Relaxed surfaces of Ni5Pd3 (R-3m)

Miller indices refer to the conventional cell with roughly a = 5.2 Å, c = 25.5 Å. A slab's termination, or an adsorbate's site, needn't be the most stable one. Unless it was free, the lattice is the bulk crystal's, which may come from another functional.

A (0001) slab (10 Ni and 6 Pd atoms, net moment 10.4 μB), relaxed in r2SCAN:
16
Lattice="5.2307 0 0 -2.6153 4.5299 0 0 0 20.3748" pbc="T T F"
Pd 2.615 0.002 7.133
Pd 1.309 2.264 7.133
Pd 3.922 2.264 7.133
Ni 0 0 7.259
Ni 1.295 0.748 9.244
Ni 3.936 0.748 9.244
Ni 0 3.02 9.249
Ni 2.615 3.035 9.244
Ni 0 1.495 11.13
Ni 2.615 1.51 11.126
Ni -1.321 3.782 11.13
Ni 1.321 3.782 11.13
Ni 0 0 13.116
Pd -1.306 2.266 13.242
Pd 1.306 2.266 13.242
Pd 0 4.528 13.242

A (0001) slab with F added as an adsorbate (1 F, 10 Ni and 6 Pd atoms, net moment 10.2 μB), relaxed in r2SCAN with the first 8 atoms held:
17
Lattice="5.2307 0 0 -2.6153 4.5299 0 0 0 20.3748" pbc="T T F"
Pd 2.615 0.002 5.883
Pd 1.309 2.264 5.883
Pd 3.922 2.264 5.883
Ni 0 0 6.009
Ni 1.295 0.748 7.994
Ni 3.936 0.748 7.994
Ni 0 3.02 7.999
Ni 2.615 3.035 7.994
Ni 0.004 1.486 9.887
Ni 2.607 1.515 9.901
Ni -1.332 3.789 9.936
Ni 1.33 3.784 9.887
Ni 5.218 0.008 11.915
Pd 2.601 0.005 11.992
Pd 1.296 2.271 11.972
Pd 3.912 2.275 11.992
F 4.473 0.437 13.584
